Relaxed structures from a DFT study of interstitial N at the coincidence interface of Si-terminated NiSi2(111) with Ta-terminated WC-type TaN(0001)

They can include metastable forms and reference structures, such as a clean host or a free molecule. Learned potentials proposed many of the starting structures, and made any amorphous part.

A periodic cell (N37Ni35Si70Ta48), relaxed in r2SCAN with the first 45 atoms held:
190
Lattice="9.52 3.2978 0 -7.616 6.5957 0 0 0 26.9676" pbc="T T T"
Si 3.81 4.396 0.139
N -1.902 5.495 21.661
N 4.791 1.666 21.769
N 1.925 2.19 21.811
N -0.964 2.732 21.757
N 6.663 3.867 21.811
N 0.955 4.912 21.769
N -4.764 6.065 21.757
N -7.614 6.595 21.839
N 5.684 6.611 21.769
N 2.842 7.132 21.811
N 0.023 7.69 21.757
N 3.81 4.396 21.869
Ta -2.245 3.911 23.131
Ta -0.358 5.991 23.131
Ta -3.103 6.585 23.131
Ta 6.404 2.234 23.228
Ta 0.64 3.231 23.228
Ta 4.386 7.724 23.228
Ta -1.256 1.156 23.312
Ta -5.983 7.106 23.312
Ta 1.533 8.225 23.312
Ta 3.572 2.708 23.351
Ta 5.392 5.034 23.351
Ta 2.467 5.447 23.351
Si -1.953 3.098 25.421
Si 5.538 3.337 25.393
Si 2.029 3.43 25.393
Si 3.864 6.422 25.393
Si -7.614 6.595 25.382
Si -3.953 6.738 25.421
Si 0.2 6.65 25.421
Ni -1.902 5.495 25.767
Ni 0.037 2.178 26.053
Ni -5.744 5.476 26.053
Ni 0.002 8.833 26.053
Ni 3.757 2.24 26.371
Ni 5.704 5.428 26.371
Ni 1.97 5.52 26.371
Si -3.798 4.416 26.811
Si -0.019 4.393 26.811
Si -1.889 7.677 26.811
Si 1.878 1.098 26.934
Si 7.633 4.372 26.934
Si 1.92 7.719 26.934
Si -1.919 5.482 1.293
Si -0.018 2.18 1.435
Si -5.73 5.485 1.437
Si -0.011 8.778 1.433
Si 3.78 2.199 1.626
Si 1.903 5.474 1.626
Si 5.678 5.459 1.629
Ni -3.821 4.425 2.226
Ni -0.067 4.36 2.232
Ni -1.883 7.648 2.225
Ni 1.847 1.061 2.299
Ni 7.634 4.356 2.294
Ni 1.885 7.717 2.302
Ni 3.779 4.371 2.456
Si -1.95 3.274 3.042
Si -3.818 6.593 3.035
Si -0.013 6.556 3.043
Si 1.843 3.266 3.078
Si 5.713 3.253 3.06
Si 3.795 6.604 3.063
Si 1.88 9.872 3.119
Si 1.848 1.055 4.627
Si -0.079 4.347 4.583
Si -3.847 4.396 4.575
Si 7.592 4.352 4.618
Si -1.913 7.645 4.575
Si 1.864 7.676 4.628
Si 3.752 4.355 4.706
Ni -1.992 3.248 5.371
Ni 5.682 3.246 5.373
Ni 1.815 3.251 5.405
Ni -0.021 6.53 5.378
Ni -3.831 6.596 5.364
Ni 3.775 6.575 5.379
Ni 1.862 9.857 5.464
Si -0.089 2.178 6.194
Si 3.757 2.179 6.173
Si -1.951 5.447 6.162
Si 5.65 5.442 6.195
Si -5.719 5.461 6.152
Si 1.873 5.452 6.184
Si -0.06 8.729 6.159
Si 5.635 3.232 7.714
Si -2.002 3.252 7.728
Si 1.797 3.265 7.746
Si -0.07 6.513 7.727
Si 3.772 6.539 7.716
Si -3.829 6.552 7.711
Si 1.841 9.836 7.761
Ni -5.706 5.413 8.437
Ni -1.965 5.424 8.449
Ni -0.114 8.72 8.449
Ni -0.11 2.173 8.512
Ni 3.734 2.183 8.488
Ni 1.861 5.44 8.505
Ni 5.613 5.417 8.528
Si 1.832 1.02 9.155
Si 1.837 7.666 9.153
Si 7.523 4.328 9.263
Si -3.772 4.337 9.436
Si 3.716 4.349 9.383
Si -0.107 4.414 9.424
Si -2.001 7.551 9.357
Si -5.707 5.38 10.732
Si -0.119 8.728 10.745
Si 3.69 2.114 10.798
Si -0.048 2.171 10.808
Si 5.6 5.415 10.87
Si 1.841 5.482 10.86
Ni 1.796 0.991 11.386
Ni 1.872 7.747 11.368
Ni 7.576 4.284 11.538
Ni -2.028 7.665 11.687
Ni -3.884 4.21 11.817
Ni 0.073 4.379 11.781
Ni 3.654 4.367 11.794
Si -1.74 3.07 12.319
Si 1.923 9.835 12.336
Si 1.879 3.022 12.442
Si 5.356 3.151 12.407
Si -4.21 6.45 12.382
Si 3.57 6.637 12.446
Si 0.126 6.876 12.361
Si -1.931 5.483 12.456
N 6.654 3.883 13.306
Ta 1.632 0.607 14.417
Ta 1.65 8.184 14.421
Ta 8.231 4.397 14.501
Ta 3.528 2.801 14.554
Ta 0.591 3.327 14.589
Ta -2.27 3.876 14.624
Ta -5.017 4.431 14.571
Ta 5.382 4.985 14.577
Ta 2.546 5.449 14.567
Ta -0.292 5.99 14.624
Ta -3.119 6.652 14.613
Ta -1.225 8.773 14.588
N -7.597 6.596 15.924
N 4.79 1.687 16.041
N 1.912 2.222 15.984
N -0.97 2.733 16.027
N 6.669 3.85 16.016
N 3.822 4.407 16.039
N -4.747 6.088 16.004
N 2.882 7.138 15.981
N 0.037 7.684 16.014
N 0.976 4.94 16.064
N -1.902 5.505 16.073
N 5.703 6.592 16.061
Ta 1.591 0.56 17.42
Ta -1.257 1.094 17.442
Ta 1.606 8.252 17.42
Ta 3.499 2.758 17.462
Ta 0.641 3.293 17.461
Ta -2.219 3.847 17.47
Ta -5.076 4.41 17.454
Ta 5.4 4.951 17.476
Ta 2.551 5.502 17.469
Ta -0.302 6.05 17.469
Ta -3.168 6.61 17.463
Ta -1.249 8.799 17.462
N 4.768 1.667 18.902
N 1.915 2.196 18.901
N -0.944 2.737 18.898
N 6.675 3.855 18.908
N 3.814 4.4 18.923
N 0.97 4.942 18.905
N -1.898 5.501 18.887
N -4.766 6.058 18.889
N -7.605 6.596 18.891
N 5.705 6.596 18.906
N 2.857 7.15 18.901
N 0.022 7.706 18.894
Ta -2.224 3.84 20.317
Ta -0.301 6.046 20.317
Ta -3.173 6.609 20.315
Ta 4.433 7.699 20.348
Ta 1.589 0.554 20.358
Ta -1.265 1.095 20.363
Ta 6.361 2.211 20.35
Ta 3.5 2.755 20.381
Ta 0.645 3.285 20.35
Ta 5.391 4.949 20.385
Ta 2.546 5.491 20.383
Ta 1.597 8.247 20.359

A periodic cell (N37Ni35Si70Ta48), relaxed in r2SCAN with the first 45 atoms held:
190
Lattice="9.52 3.2978 0 -7.616 6.5957 0 0 0 26.9676" pbc="T T T"
Si 3.81 4.396 0.139
N -1.902 5.495 21.661
N 4.791 1.666 21.769
N 1.925 2.19 21.811
N -0.964 2.732 21.757
N 6.663 3.867 21.811
N 0.955 4.912 21.769
N -4.764 6.065 21.757
N -7.614 6.595 21.839
N 5.684 6.611 21.769
N 2.842 7.132 21.811
N 0.023 7.69 21.757
N 3.81 4.396 21.869
Ta -2.245 3.911 23.131
Ta -0.358 5.991 23.131
Ta -3.103 6.585 23.131
Ta 6.404 2.234 23.228
Ta 0.64 3.231 23.228
Ta 4.386 7.724 23.228
Ta -1.256 1.156 23.312
Ta -5.983 7.106 23.312
Ta 1.533 8.225 23.312
Ta 3.572 2.708 23.351
Ta 5.392 5.034 23.351
Ta 2.467 5.447 23.351
Si -1.953 3.098 25.421
Si 5.538 3.337 25.393
Si 2.029 3.43 25.393
Si 3.864 6.422 25.393
Si -7.614 6.595 25.382
Si -3.953 6.738 25.421
Si 0.2 6.65 25.421
Ni -1.902 5.495 25.767
Ni 0.037 2.178 26.053
Ni -5.744 5.476 26.053
Ni 0.002 8.833 26.053
Ni 3.757 2.24 26.371
Ni 5.704 5.428 26.371
Ni 1.97 5.52 26.371
Si -3.798 4.416 26.811
Si -0.019 4.393 26.811
Si -1.889 7.677 26.811
Si 1.878 1.098 26.934
Si 7.633 4.372 26.934
Si 1.92 7.719 26.934
Si -1.886 5.506 1.294
Si 0.017 2.205 1.435
Si -5.695 5.51 1.436
Si 0.025 8.807 1.436
Si 3.825 2.229 1.626
Si 1.944 5.507 1.627
Si 5.72 5.495 1.624
Ni -0.025 4.39 2.228
Ni -3.778 4.461 2.233
Ni -1.838 7.678 2.231
Ni 1.894 1.092 2.297
Ni 7.674 4.394 2.298
Ni 1.925 7.751 2.301
Ni 3.834 4.412 2.446
Si -1.899 3.316 3.048
Si -3.767 6.632 3.043
Si 0.038 6.587 3.046
Si 0.027 0.02 3.11
Si 1.899 3.307 3.059
Si 5.761 3.292 3.062
Si 3.842 6.642 3.063
Si 1.942 1.124 4.621
Si 0.011 4.405 4.578
Si 7.673 4.422 4.624
Si -3.762 4.462 4.585
Si -1.822 7.702 4.582
Si 1.947 7.743 4.626
Si 3.856 4.427 4.694
Ni 0.05 0.042 5.449
Ni -1.898 3.325 5.388
Ni 1.931 3.331 5.368
Ni 5.774 3.308 5.375
Ni 0.077 6.584 5.381
Ni 3.86 6.647 5.377
Ni -3.735 6.669 5.377
Si -5.626 5.539 6.14
Si 0.042 8.793 6.144
Si 0.037 2.266 6.165
Si 3.852 2.257 6.187
Si -1.852 5.531 6.187
Si 1.975 5.518 6.2
Si 5.743 5.513 6.183
Si 0.068 0.056 7.744
Si 5.758 3.318 7.718
Si -1.857 3.366 7.74
Si 1.961 3.37 7.711
Si 0.062 6.599 7.735
Si 3.891 6.63 7.715
Si -3.705 6.662 7.737
Ni -5.599 5.519 8.413
Ni 0.024 8.808 8.421
Ni 0.084 2.309 8.459
Ni 3.859 2.291 8.508
Ni -1.835 5.548 8.486
Ni 2.009 5.519 8.539
Ni 5.744 5.516 8.503
Si 7.712 4.447 9.137
Si 1.98 1.128 9.198
Si 1.951 7.75 9.152
Si -3.663 4.444 9.398
Si 3.881 4.435 9.434
Si -1.873 7.699 9.428
Si 0.03 4.528 9.459
Si -5.651 5.483 10.666
Si 0.057 8.897 10.716
Si 0.168 2.344 10.775
Si 5.813 5.531 10.836
Si 3.863 2.264 10.88
Si 2.006 5.55 10.898
Ni 1.951 1.081 11.444
Ni 7.845 4.477 11.351
Ni 1.961 7.816 11.382
Ni -3.762 4.288 11.746
Ni -1.82 8.042 11.735
Ni 0.208 4.518 11.874
Ni 3.914 4.469 11.862
Si 0.061 0.032 12.338
Si -1.586 3.116 12.377
Si 2.025 3.203 12.405
Si 6.068 3.634 12.393
Si -1.906 5.612 12.408
Si 3.701 6.711 12.406
Si 0.177 6.997 12.391
Si -4.472 6.219 12.612
N -2.848 8.22 13.408
Ta 8.186 4.411 14.414
Ta 1.617 8.193 14.436
Ta 1.562 0.568 14.499
Ta 2.536 5.437 14.521
Ta 3.502 2.748 14.558
Ta 0.593 3.302 14.565
Ta -2.302 3.858 14.632
Ta -5.064 4.411 14.61
Ta 5.335 4.973 14.554
Ta -0.302 5.967 14.616
Ta -1.26 8.744 14.558
Ta -3.141 6.62 14.663
N 1.888 9.884 15.927
N 1.897 2.208 16.008
N -0.989 2.724 16.003
N 6.642 3.837 15.975
N 3.8 4.393 16.027
N 0.961 4.914 16.044
N -4.779 6.066 16.041
N 2.851 7.118 15.992
N 0.019 7.67 16.004
N 4.765 1.664 16.062
N -1.904 5.486 16.086
N 5.688 6.579 16.068
Ta 1.571 0.55 17.437
Ta 8.242 4.383 17.42
Ta 1.585 8.239 17.424
Ta 3.481 2.751 17.471
Ta 0.627 3.283 17.455
Ta -2.232 3.833 17.471
Ta 5.386 4.936 17.462
Ta 2.536 5.489 17.459
Ta -0.313 6.038 17.463
Ta -3.181 6.595 17.481
Ta 4.429 7.694 17.468
Ta -1.262 8.794 17.456
N 4.76 1.66 18.905
N 1.902 2.191 18.908
N -0.955 2.727 18.892
N 6.665 3.849 18.902
N 3.804 4.394 18.922
N 0.96 4.933 18.901
N -1.904 5.491 18.892
N -4.779 6.048 18.902
N 5.695 6.583 18.907
N 2.844 7.139 18.904
N 0.011 7.698 18.892
N 1.898 9.889 18.891
Ta 6.356 2.208 20.348
Ta 0.639 3.281 20.349
Ta -2.23 3.835 20.317
Ta -0.305 6.041 20.315
Ta -3.178 6.605 20.319
Ta 1.581 0.551 20.363
Ta 3.495 2.752 20.382
Ta 8.248 4.389 20.358
Ta 5.386 4.945 20.381
Ta 2.541 5.487 20.38
Ta 4.426 7.694 20.352
Ta 1.59 8.243 20.359

A periodic cell (N37Ni35Si70Ta48), relaxed in r2SCAN with the first 45 atoms held:
190
Lattice="9.52 3.2978 0 -7.616 6.5957 0 0 0 26.9676" pbc="T T T"
Si 3.81 4.396 0.139
N -1.902 5.495 21.661
N 4.791 1.666 21.769
N 1.925 2.19 21.811
N -0.964 2.732 21.757
N 6.663 3.867 21.811
N 0.955 4.912 21.769
N -4.764 6.065 21.757
N -7.614 6.595 21.839
N 5.684 6.611 21.769
N 2.842 7.132 21.811
N 0.023 7.69 21.757
N 3.81 4.396 21.869
Ta -2.245 3.911 23.131
Ta -0.358 5.991 23.131
Ta -3.103 6.585 23.131
Ta 6.404 2.234 23.228
Ta 0.64 3.231 23.228
Ta 4.386 7.724 23.228
Ta -1.256 1.156 23.312
Ta -5.983 7.106 23.312
Ta 1.533 8.225 23.312
Ta 3.572 2.708 23.351
Ta 5.392 5.034 23.351
Ta 2.467 5.447 23.351
Si -1.953 3.098 25.421
Si 5.538 3.337 25.393
Si 2.029 3.43 25.393
Si 3.864 6.422 25.393
Si -7.614 6.595 25.382
Si -3.953 6.738 25.421
Si 0.2 6.65 25.421
Ni -1.902 5.495 25.767
Ni 0.037 2.178 26.053
Ni -5.744 5.476 26.053
Ni 0.002 8.833 26.053
Ni 3.757 2.24 26.371
Ni 5.704 5.428 26.371
Ni 1.97 5.52 26.371
Si -3.798 4.416 26.811
Si -0.019 4.393 26.811
Si -1.889 7.677 26.811
Si 1.878 1.098 26.934
Si 7.633 4.372 26.934
Si 1.92 7.719 26.934
Si -1.899 5.507 1.292
Si 0.001 2.203 1.434
Si -5.711 5.51 1.434
Si 0.008 8.804 1.434
Si 3.806 2.23 1.626
Si 1.927 5.503 1.625
Si 5.703 5.495 1.623
Ni -0.043 4.387 2.231
Ni -3.796 4.463 2.227
Ni -1.857 7.679 2.232
Ni 1.873 1.09 2.295
Ni 7.653 4.39 2.297
Ni 1.908 7.746 2.295
Ni 3.815 4.413 2.448
Si -1.925 3.313 3.043
Si -3.789 6.633 3.041
Si 0.017 6.587 3.039
Si 0.004 0.014 3.105
Si 1.881 3.304 3.059
Si 5.739 3.291 3.066
Si 3.824 6.644 3.061
Si 1.899 1.117 4.617
Si -0.027 4.399 4.58
Si 7.632 4.414 4.621
Si -3.798 4.466 4.577
Si -1.862 7.703 4.58
Si 1.91 7.732 4.618
Si 3.817 4.429 4.695
Ni 0.005 0.024 5.44
Ni -1.947 3.318 5.382
Ni 1.893 3.322 5.37
Ni 5.729 3.308 5.386
Ni 0.034 6.58 5.372
Ni -3.781 6.672 5.376
Ni 3.83 6.655 5.375
Si -0.013 2.253 6.135
Si -0.005 8.785 6.143
Si 3.811 2.253 6.198
Si -5.669 5.543 6.15
Si -1.901 5.527 6.162
Si 1.94 5.519 6.175
Si 5.697 5.512 6.196
Si 0.007 0.038 7.73
Si 5.701 3.315 7.728
Si -1.934 3.359 7.733
Si 1.912 3.36 7.707
Si 0.008 6.593 7.723
Si 3.85 6.649 7.717
Si -3.769 6.662 7.731
Ni 0.009 2.298 8.411
Ni -5.659 5.537 8.438
Ni -0.038 8.787 8.426
Ni 3.808 2.278 8.538
Ni -1.904 5.541 8.452
Ni 1.97 5.524 8.496
Ni 5.68 5.518 8.539
Si 7.644 4.423 9.11
Si 1.899 1.139 9.183
Si 1.909 7.752 9.153
Si -0.015 4.518 9.339
Si 3.814 4.433 9.424
Si -3.743 4.458 9.389
Si -1.938 7.66 9.424
Si 0.036 2.297 10.694
Si -5.683 5.537 10.742
Si -0.047 8.835 10.735
Si 3.795 2.277 10.912
Si 5.664 5.522 10.908
Si 1.974 5.581 10.856
Ni 7.667 4.408 11.317
Ni 1.82 1.155 11.421
Ni 1.919 7.835 11.378
Ni 0.125 4.582 11.638
Ni -3.855 4.374 11.745
Ni -1.964 7.853 11.791
Ni 3.82 4.455 11.89
Si -1.792 3.298 11.953
Si -0.006 0.029 12.34
Si 1.92 3.281 12.394
Si 5.888 3.474 12.433
Si -4.177 6.63 12.395
Si 3.648 6.722 12.421
Si 0.156 6.974 12.37
Si -1.914 5.634 12.476
N -1.073 2.78 13.447
Ta 1.623 8.181 14.424
Ta 1.624 0.562 14.462
Ta 3.512 2.763 14.536
Ta 8.203 4.354 14.489
Ta 2.549 5.439 14.533
Ta 0.581 3.296 14.584
Ta -2.283 3.859 14.642
Ta -5.037 4.427 14.586
Ta 5.34 4.95 14.564
Ta -0.297 6.003 14.623
Ta -3.14 6.662 14.64
Ta -1.268 8.742 14.579
N 1.907 9.883 15.938
N 1.911 2.207 15.996
N -0.981 2.727 16.049
N 6.645 3.828 16.002
N 3.804 4.388 16.025
N 0.967 4.921 16.045
N -4.762 6.075 16.027
N 2.872 7.124 15.98
N 0.03 7.678 16.016
N 4.766 1.67 16.062
N -1.907 5.483 16.073
N 5.699 6.586 16.066
Ta 1.581 0.551 17.429
Ta 8.249 4.38 17.439
Ta 1.595 8.241 17.423
Ta 3.488 2.748 17.464
Ta 0.636 3.285 17.461
Ta -2.228 3.838 17.479
Ta 5.393 4.938 17.466
Ta 2.542 5.492 17.459
Ta -0.308 6.039 17.463
Ta -3.175 6.599 17.474
Ta 4.436 7.696 17.459
Ta -1.259 8.791 17.461
N 4.763 1.662 18.905
N 1.909 2.19 18.907
N -0.95 2.728 18.899
N 6.666 3.848 18.909
N 3.808 4.394 18.921
N 0.965 4.936 18.904
N -1.902 5.495 18.891
N -4.774 6.049 18.896
N 5.697 6.586 18.909
N 2.85 7.141 18.902
N 0.015 7.699 18.893
N 1.906 9.887 18.894
Ta -2.228 3.836 20.319
Ta -0.303 6.042 20.316
Ta -3.176 6.605 20.318
Ta 4.428 7.695 20.35
Ta 1.585 0.551 20.361
Ta 6.358 2.207 20.35
Ta 3.497 2.752 20.381
Ta 0.642 3.281 20.35
Ta 8.251 4.389 20.363
Ta 5.388 4.945 20.383
Ta 2.543 5.487 20.38
Ta 1.594 8.243 20.359

A periodic cell (N37Ni35Si70Ta48), relaxed in r2SCAN with the first 45 atoms held:
190
Lattice="9.52 3.2978 0 -7.616 6.5957 0 0 0 26.9676" pbc="T T T"
Si 3.81 4.396 0.139
N -1.902 5.495 21.661
N 4.791 1.666 21.769
N 1.925 2.19 21.811
N -0.964 2.732 21.757
N 6.663 3.867 21.811
N 0.955 4.912 21.769
N -4.764 6.065 21.757
N -7.614 6.595 21.839
N 5.684 6.611 21.769
N 2.842 7.132 21.811
N 0.023 7.69 21.757
N 3.81 4.396 21.869
Ta -2.245 3.911 23.131
Ta -0.358 5.991 23.131
Ta -3.103 6.585 23.131
Ta 6.404 2.234 23.228
Ta 0.64 3.231 23.228
Ta 4.386 7.724 23.228
Ta -1.256 1.156 23.312
Ta -5.983 7.106 23.312
Ta 1.533 8.225 23.312
Ta 3.572 2.708 23.351
Ta 5.392 5.034 23.351
Ta 2.467 5.447 23.351
Si -1.953 3.098 25.421
Si 5.538 3.337 25.393
Si 2.029 3.43 25.393
Si 3.864 6.422 25.393
Si -7.614 6.595 25.382
Si -3.953 6.738 25.421
Si 0.2 6.65 25.421
Ni -1.902 5.495 25.767
Ni 0.037 2.178 26.053
Ni -5.744 5.476 26.053
Ni 0.002 8.833 26.053
Ni 3.757 2.24 26.371
Ni 5.704 5.428 26.371
Ni 1.97 5.52 26.371
Si -3.798 4.416 26.811
Si -0.019 4.393 26.811
Si -1.889 7.677 26.811
Si 1.878 1.098 26.934
Si 7.633 4.372 26.934
Si 1.92 7.719 26.934
Si -1.936 5.509 1.291
Si -0.037 2.206 1.431
Si -5.749 5.514 1.433
Si -0.032 8.807 1.431
Si 3.754 2.232 1.624
Si 1.883 5.508 1.621
Si 5.657 5.495 1.625
Ni -0.086 4.392 2.222
Ni -3.843 4.461 2.223
Ni -1.911 7.685 2.215
Ni 1.822 1.091 2.298
Ni 7.607 4.395 2.296
Ni 1.86 7.754 2.293
Ni 3.757 4.412 2.449
Si -1.973 3.319 3.034
Si -3.843 6.633 3.029
Si -0.043 6.597 3.019
Si 1.821 3.305 3.063
Si 5.686 3.293 3.052
Si 9.466 3.318 3.112
Si 3.767 6.646 3.053
Si 1.802 1.121 4.621
Si -0.114 4.415 4.569
Si 7.543 4.429 4.616
Si -3.892 4.465 4.569
Si -1.965 7.716 4.558
Si 1.813 7.748 4.614
Si 3.712 4.431 4.695
Ni -0.08 6.606 5.337
Ni -2.03 3.339 5.365
Ni 1.783 3.323 5.384
Ni 5.633 3.318 5.367
Ni -3.878 6.668 5.355
Ni 3.72 6.654 5.364
Ni 9.42 3.337 5.456
Si -5.773 5.544 6.134
Si 1.806 5.534 6.144
Si -0.116 8.797 6.145
Si -0.128 2.263 6.167
Si 3.71 2.251 6.167
Si -2 5.541 6.163
Si 5.602 5.529 6.154
Si 5.564 3.337 7.701
Si -2.055 3.382 7.718
Si 1.749 3.367 7.72
Si 9.379 3.351 7.75
Si -0.158 6.629 7.685
Si 3.692 6.647 7.696
Si -3.906 6.66 7.703
Ni -5.788 5.526 8.415
Ni 1.758 5.554 8.444
Ni -0.195 8.817 8.432
Ni -0.152 2.302 8.471
Ni 3.674 2.282 8.486
Ni 5.556 5.546 8.462
Ni -2.04 5.564 8.465
Si 1.757 7.772 9.128
Si 1.766 1.138 9.153
Si 7.462 4.448 9.18
Si 3.638 4.478 9.266
Si -3.857 4.462 9.402
Si -0.2 4.517 9.412
Si -2.098 7.679 9.442
Si -5.832 5.505 10.707
Si -0.258 8.853 10.739
Si -0.172 2.283 10.777
Si 3.609 2.266 10.826
Si 1.653 5.642 10.786
Si 5.516 5.558 10.794
Ni 1.678 1.079 11.381
Ni 7.419 4.395 11.428
Ni 1.707 7.888 11.35
Ni 3.483 4.571 11.526
Ni -4.001 4.344 11.748
Ni -0.098 4.482 11.784
Ni -2.194 7.879 11.879
Si 1.735 3.159 12.317
Si 9.354 3.366 12.336
Si -1.92 3.055 12.355
Si 5.525 3.479 12.442
Si -4.31 6.568 12.401
Si 3.422 6.845 12.355
Si -0.041 7.03 12.385
Si -2.05 5.538 12.46
N 4.08 4.286 13.341
Ta 1.592 0.586 14.436
Ta 1.626 8.176 14.411
Ta 8.221 4.405 14.482
Ta 2.629 5.416 14.534
Ta 3.555 2.719 14.599
Ta 0.616 3.321 14.574
Ta -2.256 3.868 14.642
Ta -5.016 4.414 14.552
Ta -0.273 5.964 14.613
Ta -3.132 6.632 14.622
Ta -1.233 8.729 14.577
Ta 5.468 4.958 14.68
N -7.601 6.582 15.919
N 1.921 2.206 15.998
N -0.954 2.727 16.035
N 6.684 3.82 16.042
N 3.843 4.381 16.049
N 1.005 4.927 16.044
N -4.755 6.063 16.01
N 2.893 7.115 15.963
N 0.052 7.668 16.011
N -3.804 3.294 16.089
N -1.881 5.502 16.078
N -2.82 8.252 16.066
Ta -1.249 1.084 17.442
Ta -6.02 7.141 17.424
Ta 1.612 8.236 17.417
Ta 3.504 2.74 17.48
Ta 0.652 3.284 17.456
Ta -2.206 3.84 17.48
Ta -5.07 4.398 17.453
Ta 5.413 4.938 17.504
Ta 2.562 5.49 17.464
Ta -0.287 6.039 17.465
Ta -3.162 6.595 17.471
Ta -1.24 8.786 17.464
N 4.776 1.655 18.91
N 1.917 2.187 18.907
N -0.935 2.729 18.899
N 6.685 3.842 18.918
N 3.817 4.391 18.931
N 0.977 4.934 18.904
N -1.89 5.494 18.89
N -4.764 6.048 18.893
N -7.602 6.588 18.89
N 5.711 6.592 18.915
N 2.862 7.142 18.901
N 0.029 7.697 18.893
Ta -2.22 3.836 20.32
Ta -0.296 6.041 20.316
Ta -3.17 6.604 20.317
Ta 4.434 7.695 20.35
Ta 6.365 2.205 20.353
Ta 3.502 2.75 20.386
Ta 0.648 3.281 20.35
Ta 8.259 4.388 20.365
Ta 5.395 4.945 20.391
Ta 2.548 5.487 20.382
Ta -6.026 7.145 20.359
Ta 1.6 8.242 20.358
